Relaxed structures from a DFT study of these cases:
- tetrakis(dimethylamido)hafnium adsorbed on a full inhibitor layer of bis(dimethylamino)dimethylsilane (bound by SiMe2(NMe2)2 → SiC6H17N2* + ½ H2; 1.9 per nm²), less one molecule per cell, on bare Ru(0001)
- the reaction Hf(NMe2)4 → Hf(NMe2)3* + NMe2* (Hf(NMe2)4 = tetrakis(dimethylamido)hafnium) at a full inhibitor layer of bis(dimethylamino)dimethylsilane (bound by SiMe2(NMe2)2 → SiC6H17N2* + ½ H2; 1.9 per nm²) on bare Ru(0001)
- the reaction Hf(NMe2)4 → C8H23HfN4* + H* (by C-H scission; Hf(NMe2)4 = tetrakis(dimethylamido)hafnium) at a full inhibitor layer of bis(dimethylamino)dimethylsilane (bound by SiMe2(NMe2)2 → SiC6H17N2* + ½ H2; 1.9 per nm²), less one molecule per cell, on bare Ru(0001)
- tetrakis(dimethylamido)hafnium adsorbed on a full inhibitor layer of bis(dimethylamino)dimethylsilane (bound by SiMe2(NMe2)2 → SiC6H17N2* + ½ H2; 1.9 per nm²) on bare Ru(0001)
- the reaction Hf(NMe2)4 → C8H23HfN4* + H* (by C-H scission; Hf(NMe2)4 = tetrakis(dimethylamido)hafnium) at a full inhibitor layer of bis(dimethylamino)dimethylsilane (bound by SiMe2(NMe2)2 → SiC6H17N2* + ½ H2; 1.9 per nm²) on bare Ru(0001)
- the reaction [C6H17N2Si]* + Hf(NMe2)4 → NMe2* + [C6H17N2Si]Hf(NMe2)3* (Hf(NMe2)4 = tetrakis(dimethylamido)hafnium) at a full inhibitor layer of bis(dimethylamino)dimethylsilane (bound by SiMe2(NMe2)2 → SiC6H17N2* + ½ H2; 1.9 per nm²) on bare Ru(0001)

They can include metastable forms and reference structures, such as a clean host or a free molecule. Learned potentials proposed many of the starting structures, and made any amorphous part.

A slab (C26H75HfN10Ru100Si3), relaxed in r2SCAN+rVV10 with the first 50 atoms held:
215
Lattice="13.485 0 0 -6.7425 11.6784 0 0 0 30" pbc="T T F"
Ru 0 1.557 6
Ru 2.697 1.557 6
Ru 5.394 1.557 6
Ru 8.091 1.557 6
Ru 10.788 1.557 6
Ru -1.349 3.893 6
Ru 1.348 3.893 6
Ru 4.045 3.893 6
Ru 6.742 3.893 6
Ru 9.439 3.893 6
Ru -2.697 6.229 6
Ru 0 6.229 6
Ru 2.697 6.229 6
Ru 5.394 6.229 6
Ru 8.091 6.229 6
Ru -4.046 8.564 6
Ru -1.349 8.564 6
Ru 1.348 8.564 6
Ru 4.045 8.564 6
Ru 6.742 8.564 6
Ru -5.394 10.9 6
Ru -2.697 10.9 6
Ru 0 10.9 6
Ru 2.697 10.9 6
Ru 5.394 10.9 6
Ru 1.348 0.779 8.126
Ru 4.045 0.779 8.126
Ru 6.742 0.779 8.126
Ru 9.439 0.779 8.126
Ru 12.136 0.779 8.126
Ru 0 3.114 8.126
Ru 2.697 3.114 8.126
Ru 5.394 3.114 8.126
Ru 8.091 3.114 8.126
Ru 10.788 3.114 8.126
Ru -1.349 5.45 8.126
Ru 1.348 5.45 8.126
Ru 4.045 5.45 8.126
Ru 6.742 5.45 8.126
Ru 9.439 5.45 8.126
Ru -2.697 7.786 8.126
Ru 0 7.786 8.126
Ru 2.697 7.786 8.126
Ru 5.394 7.786 8.126
Ru 8.091 7.786 8.126
Ru -4.046 10.121 8.126
Ru -1.349 10.121 8.126
Ru 1.348 10.121 8.126
Ru 4.045 10.121 8.126
Ru 6.742 10.121 8.126
Ru 5.389 1.552 10.248
Ru 8.09 1.555 10.227
Ru 10.797 1.57 10.247
Ru 4.064 3.896 10.243
Ru 9.452 3.895 10.247
Ru -0.005 6.228 10.236
Ru 2.691 6.235 10.247
Ru 5.405 6.225 10.228
Ru -1.351 8.559 10.242
Ru 1.344 8.553 10.247
Ru 6.746 8.575 10.25
Ru -5.391 10.9 10.244
Ru 0.001 10.906 10.24
Ru 2.704 10.903 10.241
Ru 5.388 10.905 10.242
Ru -0.006 1.569 10.273
Ru 2.688 1.557 10.264
Ru -1.341 3.886 10.262
Ru 1.341 3.893 10.261
Ru 6.733 3.905 10.267
Ru -2.692 6.23 10.262
Ru 8.087 6.223 10.26
Ru -4.049 8.581 10.255
Ru 4.036 8.573 10.25
Ru -2.718 10.898 10.271
Ru 1.378 0.784 12.289
Ru 4.025 0.784 12.291
Ru 6.775 0.773 12.258
Ru 9.407 0.769 12.259
Ru 2.723 3.124 12.293
Ru 8.109 3.118 12.26
Ru 10.75 3.133 12.343
Ru 4.005 5.434 12.284
Ru -1.367 5.501 12.293
Ru 1.328 5.507 12.27
Ru 9.444 5.478 12.291
Ru -2.713 7.752 12.299
Ru 2.711 7.786 12.286
Ru 5.372 7.801 12.285
Ru 8.127 7.777 12.296
Ru -1.322 10.128 12.294
Ru 1.359 10.115 12.312
Ru 4.05 10.098 12.272
Ru 6.715 10.113 12.288
Ru 12.117 0.756 12.356
Ru 0.025 3.12 12.405
Ru 5.428 3.051 12.359
Ru 6.73 5.479 12.37
Ru 0.007 7.829 12.391
Ru -4.033 10.162 12.549
H 8.062 9.353 13.33
C 0.081 9.228 14.055
H 1.035 9.872 14.187
H -0.752 10.006 14.201
H 2.999 3.812 14.307
C 3.484 4.818 14.261
H 6.325 7.817 14.349
H 4.712 7.051 14.426
C 10.44 3.128 14.473
H 7.701 3.281 14.479
N 12.04 0.633 14.6
N 5.633 2.913 14.625
H -1.2 5.037 14.614
H 0.658 0.323 14.676
H 9.93 0.351 14.736
H 7.251 1.58 14.698
N 6.348 5.72 14.676
H -2.712 9.581 14.708
C -3.511 10.333 14.729
H 4.145 10.542 14.695
H 5.149 0.892 14.799
H 9.57 2.535 14.774
N -0.09 3.225 14.757
H 2.792 5.502 14.768
H 6.423 10.547 14.782
H 10.298 4.137 14.878
H 0.536 5.254 14.888
C 5.721 7.045 14.857
H 2.731 8.478 14.928
H -3.07 11.314 14.886
H 1.64 2.011 14.95
H 3.754 1.973 14.956
C 7.014 2.605 15.003
H 8.317 6.365 14.984
Si 5.08 4.535 15.111
C -0.326 4.634 15.144
H -2.014 7.228 15.145
H 7.79 8.626 15.06
C 4.115 11.57 15.09
C 6.483 11.596 15.103
C 4.804 1.846 15.215
Si 11.906 2.327 15.176
C 1.081 2.741 15.535
H 8.034 4.731 15.539
C 7.591 5.717 15.476
H 0.81 11.317 15.6
H -4.181 7.955 15.662
H 1.738 3.579 15.76
Si -0.023 8.512 15.792
C -4.935 8.73 15.839
N -4.372 10.056 15.847
H 5.656 7.33 15.916
C 2.643 8.062 15.941
H 3.404 7.285 16.043
H 7.179 2.699 16.088
C -1.608 7.589 16.097
H -0.506 4.725 16.224
N 1.332 7.48 16.16
H 4.107 11.519 16.187
H 6.539 11.626 16.2
H 4.92 1.813 16.302
H 0.787 2.292 16.489
H 7.4 6.081 16.495
H -2.317 8.289 16.54
H 2.894 8.854 16.669
C 0.723 11.093 16.665
H -1.517 6.734 16.768
H 8.045 8.491 16.797
H 5.779 9.505 16.772
N -0.059 9.894 16.88
C 4.947 4.567 16.988
H 6.987 0.278 17.149
C 11.808 2.21 17.064
H 1.743 11.019 17.08
H 1.958 5.741 17.164
H 10.768 2.023 17.346
H 4.088 3.973 17.311
H 4.78 5.587 17.349
C 1.349 6.639 17.344
H 12.416 1.419 17.513
H -1.39 3.154 17.536
H 5.833 4.18 17.5
H 0.346 6.312 17.616
C 5.677 9.705 17.84
Hf -4.683 10.55 17.8
H 4.688 0.096 18.025
H -3.9 7.414 17.99
H 4.757 10.295 17.979
H 4.494 1.843 18.235
H 1.78 7.153 18.218
C -0.138 9.575 18.296
N 2.712 0.71 18.411
H 5.511 8.741 18.351
N 6.834 10.394 18.358
H -0.78 8.708 18.461
C 4.143 0.864 18.586
H 2.234 2.764 18.59
H 0.851 9.364 18.736
H 0.905 1.643 18.925
H -0.57 10.41 18.86
C 1.982 1.789 19.036
C -3.616 7.787 18.974
N -3.725 9.227 19.057
H -2.585 7.445 19.165
H 4.443 0.784 19.644
H 9.23 7.292 19.722
C 6.663 10.672 19.775
H 5.834 11.375 19.951
H 2.203 1.866 20.114
H -5.921 11.127 20.202
C -3.33 9.666 20.383
H 6.453 9.758 20.351
H -3.447 10.746 20.496
H -2.276 9.423 20.592
H -3.932 9.181 21.168

A slab (C18H51N6Ru100Si3), relaxed in r2SCAN+rVV10 with the first 50 atoms held:
178
Lattice="13.485 0 0 -6.7425 11.6784 0 0 0 25" pbc="T T F"
Ru 0 1.557 6
Ru 2.697 1.557 6
Ru 5.394 1.557 6
Ru 8.091 1.557 6
Ru 10.788 1.557 6
Ru -1.349 3.893 6
Ru 1.348 3.893 6
Ru 4.045 3.893 6
Ru 6.742 3.893 6
Ru 9.439 3.893 6
Ru -2.697 6.229 6
Ru 0 6.229 6
Ru 2.697 6.229 6
Ru 5.394 6.229 6
Ru 8.091 6.229 6
Ru -4.046 8.564 6
Ru -1.349 8.564 6
Ru 1.348 8.564 6
Ru 4.045 8.564 6
Ru 6.742 8.564 6
Ru -5.394 10.9 6
Ru -2.697 10.9 6
Ru 0 10.9 6
Ru 2.697 10.9 6
Ru 5.394 10.9 6
Ru 1.348 0.779 8.126
Ru 4.045 0.779 8.126
Ru 6.742 0.779 8.126
Ru 9.439 0.779 8.126
Ru 12.136 0.779 8.126
Ru 0 3.114 8.126
Ru 2.697 3.114 8.126
Ru 5.394 3.114 8.126
Ru 8.091 3.114 8.126
Ru 10.788 3.114 8.126
Ru -1.349 5.45 8.126
Ru 1.348 5.45 8.126
Ru 4.045 5.45 8.126
Ru 6.742 5.45 8.126
Ru 9.439 5.45 8.126
Ru -2.697 7.786 8.126
Ru 0 7.786 8.126
Ru 2.697 7.786 8.126
Ru 5.394 7.786 8.126
Ru 8.091 7.786 8.126
Ru -4.046 10.121 8.126
Ru -1.349 10.121 8.126
Ru 1.348 10.121 8.126
Ru 4.045 10.121 8.126
Ru 6.742 10.121 8.126
Ru 5.392 1.555 10.243
Ru 8.089 1.556 10.232
Ru -0.006 6.228 10.237
Ru 5.409 6.227 10.236
Ru -1.347 8.558 10.243
Ru 1.341 8.553 10.25
Ru 6.746 8.568 10.249
Ru -5.394 10.903 10.249
Ru -2.706 10.91 10.25
Ru -0.002 10.908 10.235
Ru 2.702 10.903 10.245
Ru 5.395 10.902 10.249
Ru -0.008 1.563 10.273
Ru 2.691 1.566 10.267
Ru 10.802 1.565 10.255
Ru -1.341 3.883 10.262
Ru 1.342 3.89 10.264
Ru 4.064 3.896 10.254
Ru 6.731 3.907 10.277
Ru 9.449 3.894 10.25
Ru -2.693 6.228 10.26
Ru 2.694 6.231 10.251
Ru 8.085 6.225 10.262
Ru -4.043 8.567 10.251
Ru 4.039 8.574 10.254
Ru 1.38 0.757 12.29
Ru 4.019 0.761 12.296
Ru 6.768 0.777 12.265
Ru 9.406 0.769 12.263
Ru 2.716 3.112 12.293
Ru 8.105 3.117 12.267
Ru 10.75 3.125 12.348
Ru 4.013 5.444 12.299
Ru -1.362 5.487 12.293
Ru 1.326 5.505 12.272
Ru 9.442 5.475 12.291
Ru -2.732 7.768 12.302
Ru 2.707 7.786 12.29
Ru 5.374 7.814 12.286
Ru 8.134 7.815 12.29
Ru -4.063 10.127 12.304
Ru -1.35 10.128 12.306
Ru 1.348 10.119 12.313
Ru 4.038 10.099 12.278
Ru 6.764 10.099 12.287
Ru 12.129 0.731 12.382
Ru 5.416 3.049 12.378
Ru 0.021 3.118 12.407
Ru 6.741 5.489 12.393
Ru -0.005 7.834 12.381
C -0.037 9.265 14.016
H -0.902 10.04 14.148
H 0.894 9.922 14.201
C 3.562 4.934 14.315
H 3.035 3.959 14.371
H 4.951 7.261 14.435
C 10.452 3.062 14.478
H 7.7 3.158 14.515
H -1.202 4.989 14.643
H 6.633 7.868 14.629
N 12.047 0.556 14.654
N 5.612 2.923 14.667
N 6.458 5.764 14.69
H 4.105 10.494 14.696
H 0.654 0.198 14.828
H 9.925 0.323 14.774
H 7.154 1.495 14.79
H 9.576 2.474 14.77
N -0.089 3.186 14.758
H 2.909 5.657 14.814
H 2.48 8.342 14.832
H 6.385 10.44 14.809
H 4.951 0.934 14.879
H 1.605 1.926 14.928
H 10.318 4.067 14.895
H 0.538 5.213 14.88
H -1.994 6.927 14.955
C 5.91 7.114 14.962
H 3.675 2.138 15.061
C 6.973 2.543 15.057
Si 5.161 4.593 15.132
H 8.379 6.507 15.093
C 4.098 11.511 15.117
Si 11.919 2.268 15.187
C -0.318 4.593 15.156
C 6.451 11.471 15.183
C 4.715 1.923 15.29
H 8.249 4.766 15.287
C 7.728 5.702 15.45
C 1.097 2.701 15.502
H 1.787 3.53 15.651
Si -0.318 8.544 15.726
C -1.915 7.591 15.821
H -2.753 8.292 15.75
C 2.387 8.054 15.888
H 5.725 7.271 16.036
H 1.115 10.97 16.01
H 7.142 2.667 16.139
H 3.123 7.266 16.081
H -0.472 4.691 16.241
N 1.053 7.562 16.178
H 4.086 11.428 16.214
H 6.439 11.442 16.283
H 4.858 1.895 16.379
H 0.832 2.315 16.493
H 7.548 5.839 16.525
H 2.678 8.921 16.507
H -2.038 6.996 16.73
N -0.513 9.901 16.808
C 0.514 10.914 16.923
C 5.051 4.621 17.014
H 6.808 0.226 17.081
C 11.813 2.204 17.075
H 4.186 4.036 17.338
H 10.801 1.894 17.35
H 4.899 5.638 17.386
H -1.525 3.197 17.506
H 5.932 4.217 17.519
C 1.004 6.974 17.506
H 12.508 1.524 17.571
H 1.682 6.111 17.561
H -0.003 6.62 17.738
H 1.199 10.731 17.769
H -2.14 9.119 17.878
C -1.376 9.89 17.969
H -1.887 10.857 18.081
H 1.303 7.68 18.298
H -0.818 9.709 18.902

A slab (C20H58HfN8Ru100Si2), relaxed in r2SCAN+rVV10 with the first 50 atoms held:
189
Lattice="13.485 0 0 -6.7425 11.6784 0 0 0 27.5" pbc="T T F"
Ru 0 1.557 6
Ru 2.697 1.557 6
Ru 5.394 1.557 6
Ru 8.091 1.557 6
Ru 10.788 1.557 6
Ru -1.349 3.893 6
Ru 1.348 3.893 6
Ru 4.045 3.893 6
Ru 6.742 3.893 6
Ru 9.439 3.893 6
Ru -2.697 6.229 6
Ru 0 6.229 6
Ru 2.697 6.229 6
Ru 5.394 6.229 6
Ru 8.091 6.229 6
Ru -4.046 8.564 6
Ru -1.349 8.564 6
Ru 1.348 8.564 6
Ru 4.045 8.564 6
Ru 6.742 8.564 6
Ru -5.394 10.9 6
Ru -2.697 10.9 6
Ru 0 10.9 6
Ru 2.697 10.9 6
Ru 5.394 10.9 6
Ru 1.348 0.779 8.126
Ru 4.045 0.779 8.126
Ru 6.742 0.779 8.126
Ru 9.439 0.779 8.126
Ru 12.136 0.779 8.126
Ru 0 3.114 8.126
Ru 2.697 3.114 8.126
Ru 5.394 3.114 8.126
Ru 8.091 3.114 8.126
Ru 10.788 3.114 8.126
Ru -1.349 5.45 8.126
Ru 1.348 5.45 8.126
Ru 4.045 5.45 8.126
Ru 6.742 5.45 8.126
Ru 9.439 5.45 8.126
Ru -2.697 7.786 8.126
Ru 0 7.786 8.126
Ru 2.697 7.786 8.126
Ru 5.394 7.786 8.126
Ru 8.091 7.786 8.126
Ru -4.046 10.121 8.126
Ru -1.349 10.121 8.126
Ru 1.348 10.121 8.126
Ru 4.045 10.121 8.126
Ru 6.742 10.121 8.126
Ru 2.69 1.558 10.248
Ru 8.088 1.556 10.235
Ru 9.447 3.894 10.249
Ru -4.047 8.566 10.249
Ru -1.346 8.57 10.237
Ru 6.745 8.567 10.247
Ru -5.394 10.905 10.241
Ru -2.694 10.9 10.249
Ru 2.696 10.9 10.246
Ru 5.393 10.904 10.247
Ru -0.01 1.562 10.273
Ru 5.395 1.56 10.251
Ru 10.802 1.56 10.254
Ru -1.341 3.885 10.256
Ru 1.344 3.888 10.259
Ru 4.056 3.89 10.26
Ru 6.731 3.899 10.274
Ru -2.698 6.229 10.262
Ru -0.003 6.232 10.253
Ru 2.702 6.224 10.257
Ru 5.398 6.22 10.252
Ru 8.089 6.228 10.254
Ru 1.345 8.562 10.251
Ru 4.041 8.568 10.253
Ru -0.006 10.898 10.256
Ru 4.035 0.747 12.291
Ru 6.756 0.745 12.286
Ru 1.389 0.772 12.287
Ru 9.404 0.759 12.267
Ru 2.681 3.093 12.278
Ru 8.103 3.111 12.268
Ru 10.742 3.113 12.346
Ru -1.356 5.483 12.294
Ru 1.341 5.482 12.279
Ru 4.017 5.46 12.348
Ru 9.445 5.474 12.287
Ru -2.691 7.795 12.314
Ru -0.002 7.787 12.293
Ru 2.669 7.8 12.298
Ru 5.384 7.823 12.275
Ru 8.12 7.818 12.279
Ru -4.056 10.14 12.298
Ru -1.349 10.127 12.295
Ru 1.345 10.122 12.316
Ru 4.034 10.088 12.286
Ru 6.76 10.094 12.281
Ru 12.135 0.732 12.377
Ru 0.016 3.133 12.414
Ru 5.402 3.078 12.381
Ru 6.769 5.484 12.383
C 10.419 2.991 14.475
C 3.851 5.516 14.495
H -2.879 8.478 14.485
N 12.13 0.567 14.641
H -1.401 5.059 14.563
H 5.625 7.519 14.59
H 0.753 0.273 14.742
H 7.556 2.611 14.717
N 5.471 2.996 14.654
N -0.178 3.312 14.742
N 6.753 5.697 14.666
H 7.384 7.713 14.707
H 1.026 9.947 14.658
H 4.246 10.462 14.706
H 10.023 0.262 14.815
H 4.311 1.242 14.788
H 6.528 1.194 14.84
H 9.55 2.387 14.757
H 3.384 2.742 14.775
H 2.929 5.047 14.844
H 0.331 5.362 14.817
H 8.842 5.872 14.816
H 3.803 6.553 14.841
H 6.528 10.486 14.813
H 10.269 3.988 14.898
C 6.534 7.11 15.05
H 1.86 7.681 15.034
C -0.505 4.713 15.099
C 4.218 11.478 15.131
C 6.574 11.532 15.15
H 1.422 2.006 15.212
C 6.632 2.241 15.155
C 4.286 2.275 15.159
Si 11.92 2.269 15.186
H 1.798 3.727 15.25
H 8.228 4.256 15.157
Si 5.334 4.721 15.178
C 8.028 5.31 15.294
H -3.522 10.753 15.279
C 1.043 2.984 15.495
C -2.944 8.163 15.557
H -2.256 7.312 15.674
H -3.967 7.793 15.714
C 0.933 10.068 15.761
H 0.069 10.73 15.917
H 6.452 7.216 16.142
C 1.809 7.874 16.121
H 1.835 10.595 16.111
H -0.686 4.831 16.179
H 4.238 11.391 16.227
H 6.608 11.541 16.249
H 4.265 2.25 16.259
H 6.696 2.274 16.253
C -3.524 10.358 16.311
H 8.024 5.541 16.369
H 2.796 8.264 16.425
N 0.75 8.801 16.424
N -2.619 9.246 16.449
H -4.562 10.06 16.533
H 0.869 3.021 16.579
H 1.652 6.917 16.625
H -3.243 11.164 16.994
C 11.878 2.19 17.073
C 5.383 4.685 17.064
H 10.903 1.815 17.395
H -0.843 1.557 17.528
H -1.5 3.188 17.504
H 4.488 4.195 17.456
H 6.252 4.18 17.491
H 5.37 5.706 17.454
Hf -0.967 8.74 17.514
H -2.465 5.15 17.936
H -3.366 6.673 17.894
N -1.332 6.902 18.325
H 0.861 11.232 18.293
C -2.558 6.144 18.403
H 0.026 5.295 18.621
C -0.247 6.274 19.048
H 0.656 6.898 19.016
N -0.812 10.16 18.964
H 6.392 0.539 19.132
C 0.144 11.233 19.116
H -2.868 5.98 19.447
H -2.484 9.316 19.92
H -0.494 6.112 20.109
C -1.766 10.132 20.054
H -2.34 11.069 20.116
H 0.712 11.145 20.055
H -1.276 9.984 21.028

A slab (C20H58HfN8Ru100Si2), relaxed in r2SCAN+rVV10 with the first 50 atoms held:
189
Lattice="13.485 0 0 -6.7425 11.6784 0 0 0 27.5" pbc="T T F"
Ru 0 1.557 6
Ru 2.697 1.557 6
Ru 5.394 1.557 6
Ru 8.091 1.557 6
Ru 10.788 1.557 6
Ru -1.349 3.893 6
Ru 1.348 3.893 6
Ru 4.045 3.893 6
Ru 6.742 3.893 6
Ru 9.439 3.893 6
Ru -2.697 6.229 6
Ru 0 6.229 6
Ru 2.697 6.229 6
Ru 5.394 6.229 6
Ru 8.091 6.229 6
Ru -4.046 8.564 6
Ru -1.349 8.564 6
Ru 1.348 8.564 6
Ru 4.045 8.564 6
Ru 6.742 8.564 6
Ru -5.394 10.9 6
Ru -2.697 10.9 6
Ru 0 10.9 6
Ru 2.697 10.9 6
Ru 5.394 10.9 6
Ru 1.348 0.779 8.126
Ru 4.045 0.779 8.126
Ru 6.742 0.779 8.126
Ru 9.439 0.779 8.126
Ru 12.136 0.779 8.126
Ru 0 3.114 8.126
Ru 2.697 3.114 8.126
Ru 5.394 3.114 8.126
Ru 8.091 3.114 8.126
Ru 10.788 3.114 8.126
Ru -1.349 5.45 8.126
Ru 1.348 5.45 8.126
Ru 4.045 5.45 8.126
Ru 6.742 5.45 8.126
Ru 9.439 5.45 8.126
Ru -2.697 7.786 8.126
Ru 0 7.786 8.126
Ru 2.697 7.786 8.126
Ru 5.394 7.786 8.126
Ru 8.091 7.786 8.126
Ru -4.046 10.121 8.126
Ru -1.349 10.121 8.126
Ru 1.348 10.121 8.126
Ru 4.045 10.121 8.126
Ru 6.742 10.121 8.126
Ru 2.69 1.557 10.249
Ru 8.086 1.556 10.238
Ru 9.446 3.895 10.25
Ru -1.348 8.57 10.243
Ru 1.346 8.565 10.248
Ru 6.747 8.567 10.247
Ru -5.394 10.904 10.24
Ru 2.695 10.9 10.246
Ru 5.394 10.904 10.246
Ru -0.009 1.562 10.274
Ru 5.394 1.56 10.252
Ru 10.803 1.56 10.253
Ru -1.342 3.886 10.255
Ru 1.342 3.887 10.26
Ru 4.055 3.89 10.258
Ru 6.73 3.899 10.276
Ru -2.698 6.229 10.26
Ru -0.004 6.23 10.252
Ru 2.701 6.223 10.252
Ru 5.398 6.22 10.251
Ru 8.09 6.228 10.255
Ru -4.044 8.566 10.251
Ru 4.042 8.567 10.253
Ru -2.693 10.901 10.251
Ru -0.005 10.898 10.254
Ru 4.036 0.749 12.291
Ru 6.755 0.737 12.291
Ru 1.39 0.772 12.288
Ru 9.407 0.753 12.269
Ru 2.677 3.094 12.278
Ru 8.099 3.114 12.27
Ru 10.738 3.106 12.34
Ru -1.359 5.479 12.296
Ru 1.342 5.48 12.277
Ru 4.012 5.467 12.342
Ru 9.444 5.473 12.288
Ru -2.693 7.795 12.317
Ru 0.001 7.792 12.295
Ru 2.671 7.802 12.29
Ru 5.386 7.824 12.274
Ru 8.125 7.818 12.281
Ru -4.049 10.134 12.301
Ru -1.342 10.124 12.303
Ru 1.345 10.126 12.304
Ru 4.027 10.089 12.288
Ru 6.762 10.094 12.28
Ru 12.137 0.727 12.378
Ru 0.009 3.132 12.415
Ru 5.394 3.087 12.379
Ru 6.767 5.488 12.383
C 10.371 2.918 14.455
H -1.512 5.019 14.519
C 3.817 5.566 14.484
N 12.156 0.551 14.644
N 5.435 3.04 14.642
H 5.626 7.557 14.569
H 0.792 0.341 14.708
H 9.525 2.269 14.714
H 7.515 2.626 14.67
N -0.231 3.319 14.739
N 6.735 5.724 14.665
H 7.39 7.733 14.713
H -2.716 8.093 14.683
H 4.348 10.404 14.709
H 4.27 1.289 14.789
H 3.346 2.793 14.77
H 2.902 5.082 14.832
H 0.208 5.384 14.806
H 8.823 5.897 14.842
H 3.751 6.602 14.836
H 6.627 10.518 14.809
H 10.066 0.158 14.874
H 6.474 1.231 14.928
H 10.17 3.897 14.898
C 6.527 7.139 15.041
H 1.137 7.531 14.958
C -0.611 4.711 15.074
H -3.281 10.497 15.08
C 6.637 11.567 15.136
Si 11.888 2.244 15.182
C 4.248 2.324 15.153
C 6.598 2.297 15.158
H 8.199 4.277 15.17
Si 5.301 4.765 15.167
C 4.287 11.409 15.154
H 1.394 2.067 15.269
H 1.73 3.797 15.256
C 8.003 5.332 15.307
H 0.689 9.192 15.292
C 0.989 3.044 15.515
C 1.267 8.343 15.697
H 2.329 8.64 15.659
C -2.686 7.984 15.793
H -1.983 7.173 16.015
H -0.819 4.83 16.149
H 6.428 7.249 16.132
H -3.696 7.667 16.099
H 6.697 2.409 16.246
C -3.223 10.28 16.162
H 4.345 11.307 16.247
H 6.692 11.588 16.235
H 4.229 2.307 16.254
H 7.985 5.561 16.382
N -2.294 9.208 16.44
H -4.243 10.023 16.495
H 0.801 3.109 16.595
H -2.918 11.2 16.671
H 8.235 0.824 16.844
H 1.976 10.804 16.808
H 1.467 5.967 16.946
N 0.825 7.979 17.026
C 11.824 2.184 17.067
C 5.329 4.731 17.054
H 10.876 1.736 17.376
H 4.411 4.277 17.434
H 5.348 5.753 17.441
C 1.504 11.569 17.429
H -0.856 1.618 17.542
H -1.643 3.194 17.486
H 6.173 4.197 17.498
C 1.555 6.867 17.576
Hf -0.62 9.279 17.605
H 2.632 7.087 17.654
N 0.178 11.153 17.824
H 6.098 1.408 18.134
H 8.9 0.067 18.3
H 1.184 6.622 18.573
C 6.266 0.456 18.662
H 5.288 0.092 18.994
H -3.188 8.025 18.981
N -1.265 8.707 19.441
H 6.854 0.687 19.564
C -2.535 8.149 19.846
H 0.578 9.334 20.237
H -2.412 7.166 20.326
H -3.051 8.796 20.572
C -0.371 8.897 20.566
H -0.141 7.946 21.07
H -0.8 9.572 21.321
